Relaxed crystal structures

KAg2FeV2O8 (P-3), relaxed in r2SCAN:
{"group": "P-3", "cell": {"a": 5.463, "c": 7.281}, "sites": [["K", "1a", 0, 0, 0], ["Ag", "2d", "1/3", "2/3", 0.2809], ["Fe", "1b", 0, 0, 0.5], ["V", "2d", "1/3", "2/3", 0.7362], ["O", "2d", "1/3", "2/3", 0.963], ["O", "6g", 0.0826, 0.3303, 0.6609]]}

Na3FeV2O8 (P-3), relaxed in r2SCAN:
{"group": "P-3", "cell": {"a": 5.464, "c": 6.778}, "sites": [["Na", "1a", 0, 0, 0], ["Na", "2d", "1/3", "2/3", 0.3381], ["Fe", "1b", 0, 0, 0.5], ["V", "2d", "1/3", "2/3", 0.7705], ["O", "2d", "1/3", "2/3", 1.0128], ["O", "6g", 0.109, 0.333, 0.6756]]}

Na2BaMnV2O8 (P-3), relaxed in r2SCAN:
{"group": "P-3", "cell": {"a": 5.547, "c": 7.123}, "sites": [["Ba", "1a", 0, 0, 0], ["Na", "2d", "1/3", "2/3", 0.3292], ["Mn", "1b", 0, 0, 0.5], ["V", "2d", "1/3", "2/3", 0.7656], ["O", "2d", "1/3", "2/3", 1.0016], ["O", "6g", 0.0985, 0.3398, 0.6822]]}

NaBa3CoVO8 (P3m1), relaxed in r2SCAN:
{"group": "P3m1", "cell": {"a": 5.828, "c": 7.519}, "sites": [["Ba", "1a", 0, 0, 0], ["Na", "1a", 0, 0, 0.4818], ["Ba", "1b", "1/3", "2/3", 0.3244], ["Ba", "1c", "2/3", "1/3", 0.6206], ["V", "1b", "1/3", "2/3", 0.7689], ["Co", "1c", "2/3", "1/3", 0.1865], ["O", "1b", "1/3", "2/3", 0.9935], ["O", "1c", "2/3", "1/3", 0.9525], ["O", "3d", 0.1763, 0.8237, 0.6822], ["O", "3d", 0.8286, 0.1714, 0.2852]]}

Ba3CuCoVO8 (Cm), relaxed in r2SCAN:
{"group": "Cm", "cell": {"a": 9.68, "b": 5.954, "c": 7.491, "beta": 93.01}, "sites": [["Ba", "2a", 0, 0, 0], ["Ba", "2a", 0.3251, 0, 0.3692], ["Ba", "2a", 0.6541, 0, 0.6664], ["Cu", "2a", 0.9752, 0, 0.5449], ["Co", "2a", 0.3177, 0, 0.7993], ["V", "2a", 0.6706, 0, 0.2259], ["O", "2a", 0.152, 0, 0.6728], ["O", "2a", 0.2973, 0, 0.0314], ["O", "2a", 0.6863, 0, 0.0022], ["O", "2a", 0.8304, 0, 0.3436], ["O", "4b", 0.0827, 0.2707, 0.2973], ["O", "4b", 0.4078, 0.2411, 0.7077]]}

Ba3CuCoVO8 (Cm), relaxed in r2SCAN+U:
{"group": "Cm", "cell": {"a": 9.698, "b": 5.91, "c": 7.475, "beta": 93.46}, "sites": [["Ba", "2a", 0, 0, 0], ["Ba", "2a", 0.3176, 0, 0.3824], ["Ba", "2a", 0.6508, 0, 0.6742], ["Cu", "2a", 0.9739, 0, 0.5468], ["Co", "2a", 0.3177, 0, 0.8133], ["V", "2a", 0.6594, 0, 0.2379], ["O", "2a", 0.1433, 0, 0.677], ["O", "2a", 0.2816, 0, 0.0401], ["O", "2a", 0.6627, 0, 0.0128], ["O", "2a", 0.8224, 0, 0.3506], ["O", "4b", 0.0737, 0.2691, 0.3128], ["O", "4b", 0.4018, 0.2412, 0.7009]]}

Na3BiOsVO8 (P1), relaxed in r2SCAN:
{"group": "P1", "cell": {"a": 5.979, "b": 5.675, "c": 6.792, "alpha": 93.02, "beta": 97.85, "gamma": 118.26}, "sites": [["Os", "1a", 0, 0, 0], ["Bi", "1a", 0.6338, 0.3264, 0.1376], ["V", "1a", 0.1411, 0.1379, 0.5072], ["Na", "1a", 0.3701, 0.7283, 0.322], ["Na", "1a", 0.8179, 0.4164, 0.6828], ["Na", "1a", 0.395, 0.6973, 0.8502], ["O", "1a", 0.2782, 0.3686, 0.0747], ["O", "1a", 0.7498, 0.1233, 0.9248], ["O", "1a", 0.7357, 0.6216, 0.9301], ["O", "1a", 0.2798, 0.9204, 0.0627], ["O", "1a", 0.9198, 0.9672, 0.278], ["O", "1a", 0.0275, 0.9722, 0.7093], ["O", "1a", 0.4235, 0.1528, 0.4876], ["O", "1a", 0.172, 0.4488, 0.5458]]}

LiBa3CoVO8 (P3m1), relaxed in r2SCAN:
{"group": "P3m1", "cell": {"a": 5.734, "c": 7.473}, "sites": [["Ba", "1a", 0, 0, 0], ["Li", "1a", 0, 0, 0.4501], ["Ba", "1b", "1/3", "2/3", 0.3383], ["Ba", "1c", "2/3", "1/3", 0.6309], ["V", "1b", "1/3", "2/3", 0.7756], ["Co", "1c", "2/3", "1/3", 0.2048], ["O", "1b", "1/3", "2/3", 1.0021], ["O", "1c", "2/3", "1/3", 0.97], ["O", "3d", 0.1739, 0.8261, 0.6879], ["O", "3d", 0.8318, 0.1682, 0.3042]]}
